Relaxed structures: NaFeP

Hydrostatic pressure was applied to NaFeP. The atoms and the lattice relaxed at each pressure.

NaFeP (P4/nmm), relaxed in r2SCAN (VASP):
{"group": "P4/nmm", "origin": 2, "cell": {"a": 3.767, "c": 6.635}, "sites": [["Fe", "2a", 0.25, 0.75, 0], ["Na", "2c", 0.25, 0.25, 0.6494], ["P", "2c", 0.25, 0.25, 0.1715]]}

NaFeP (P4/nmm), relaxed in PBEsol (GPAW):
{"group": "P4/nmm", "origin": 2, "cell": {"a": 3.765, "c": 6.688}, "sites": [["Fe", "2a", 0.25, 0.75, 0], ["Na", "2c", 0.25, 0.25, 0.6485], ["P", "2c", 0.25, 0.25, 0.1719]]}

NaFeP (P4/nmm), relaxed in r2SCAN-L (VASP):
{"group": "P4/nmm", "origin": 2, "cell": {"a": 3.771, "c": 6.642}, "sites": [["Fe", "2a", 0.25, 0.75, 0], ["Na", "2c", 0.25, 0.25, 0.6498], ["P", "2c", 0.25, 0.25, 0.175]]}

NaFeP (P4/nmm), relaxed in vdW-DF-cx (SIESTA):
{"group": "P4/nmm", "origin": 2, "cell": {"a": 3.779, "c": 6.701}, "sites": [["Fe", "2a", 0.25, 0.75, 0], ["Na", "2c", 0.25, 0.25, 0.6481], ["P", "2c", 0.25, 0.25, 0.1745]]}

NaFeP (P4/nmm), at 1.5 GPa, relaxed in r2SCAN (VASP):
{"group": "P4/nmm", "origin": 2, "cell": {"a": 3.753, "c": 6.527}, "sites": [["Fe", "2a", 0.25, 0.75, 0], ["Na", "2c", 0.25, 0.25, 0.6467], ["P", "2c", 0.25, 0.25, 0.1747]]}

NaFeP (P4/nmm), at 1.5 GPa, relaxed in PBEsol (GPAW):
{"group": "P4/nmm", "origin": 2, "cell": {"a": 3.752, "c": 6.557}, "sites": [["Fe", "2a", 0.25, 0.75, 0], ["Na", "2c", 0.25, 0.25, 0.6449], ["P", "2c", 0.25, 0.25, 0.1758]]}

NaFeP (P4/nmm), at 1.5 GPa, relaxed in r2SCAN-L (VASP):
{"group": "P4/nmm", "origin": 2, "cell": {"a": 3.752, "c": 6.536}, "sites": [["Fe", "2a", 0.25, 0.75, 0], ["Na", "2c", 0.25, 0.25, 0.6466], ["P", "2c", 0.25, 0.25, 0.1785]]}

NaFeP (P4/nmm), at 1.5 GPa, relaxed in vdW-DF-cx (SIESTA):
{"group": "P4/nmm", "origin": 2, "cell": {"a": 3.767, "c": 6.584}, "sites": [["Fe", "2a", 0.25, 0.75, 0], ["Na", "2c", 0.25, 0.25, 0.6453], ["P", "2c", 0.25, 0.25, 0.1778]]}

NaFeP (P4/nmm), at 3 GPa, relaxed in r2SCAN (VASP):
{"group": "P4/nmm", "origin": 2, "cell": {"a": 3.739, "c": 6.437}, "sites": [["Fe", "2a", 0.25, 0.75, 0], ["Na", "2c", 0.25, 0.25, 0.6426], ["P", "2c", 0.25, 0.25, 0.1774]]}

NaFeP (P4/nmm), at 3 GPa, relaxed in PBEsol (GPAW):
{"group": "P4/nmm", "origin": 2, "cell": {"a": 3.737, "c": 6.468}, "sites": [["Fe", "2a", 0.25, 0.75, 0], ["Na", "2c", 0.25, 0.25, 0.6428], ["P", "2c", 0.25, 0.25, 0.1787]]}

NaFeP (P4/nmm), at 3 GPa, relaxed in r2SCAN-L (VASP):
{"group": "P4/nmm", "origin": 2, "cell": {"a": 3.739, "c": 6.427}, "sites": [["Fe", "2a", 0.25, 0.75, 0], ["Na", "2c", 0.25, 0.25, 0.64], ["P", "2c", 0.25, 0.25, 0.1814]]}

NaFeP (P4/nmm), at 3 GPa, relaxed in vdW-DF-cx (SIESTA):
{"group": "P4/nmm", "origin": 2, "cell": {"a": 3.751, "c": 6.493}, "sites": [["Fe", "2a", 0.25, 0.75, 0], ["Na", "2c", 0.25, 0.25, 0.643], ["P", "2c", 0.25, 0.25, 0.1805]]}

NaFeP (P4/nmm), at 4.5 GPa, relaxed in r2SCAN (VASP):
{"group": "P4/nmm", "origin": 2, "cell": {"a": 3.727, "c": 6.373}, "sites": [["Fe", "2a", 0.25, 0.75, 0], ["Na", "2c", 0.25, 0.25, 0.6426], ["P", "2c", 0.25, 0.25, 0.1793]]}

NaFeP (P4/nmm), at 4.5 GPa, relaxed in PBEsol (GPAW):
{"group": "P4/nmm", "origin": 2, "cell": {"a": 3.724, "c": 6.394}, "sites": [["Fe", "2a", 0.25, 0.75, 0], ["Na", "2c", 0.25, 0.25, 0.6412], ["P", "2c", 0.25, 0.25, 0.181]]}

NaFeP (P4/nmm), at 4.5 GPa, relaxed in r2SCAN-L (VASP):
{"group": "P4/nmm", "origin": 2, "cell": {"a": 3.723, "c": 6.376}, "sites": [["Fe", "2a", 0.25, 0.75, 0], ["Na", "2c", 0.25, 0.25, 0.6402], ["P", "2c", 0.25, 0.25, 0.1833]]}

NaFeP (P4/nmm), at 4.5 GPa, relaxed in vdW-DF-cx (SIESTA):
{"group": "P4/nmm", "origin": 2, "cell": {"a": 3.729, "c": 6.444}, "sites": [["Fe", "2a", 0.25, 0.75, 0], ["Na", "2c", 0.25, 0.25, 0.6412], ["P", "2c", 0.25, 0.25, 0.183]]}
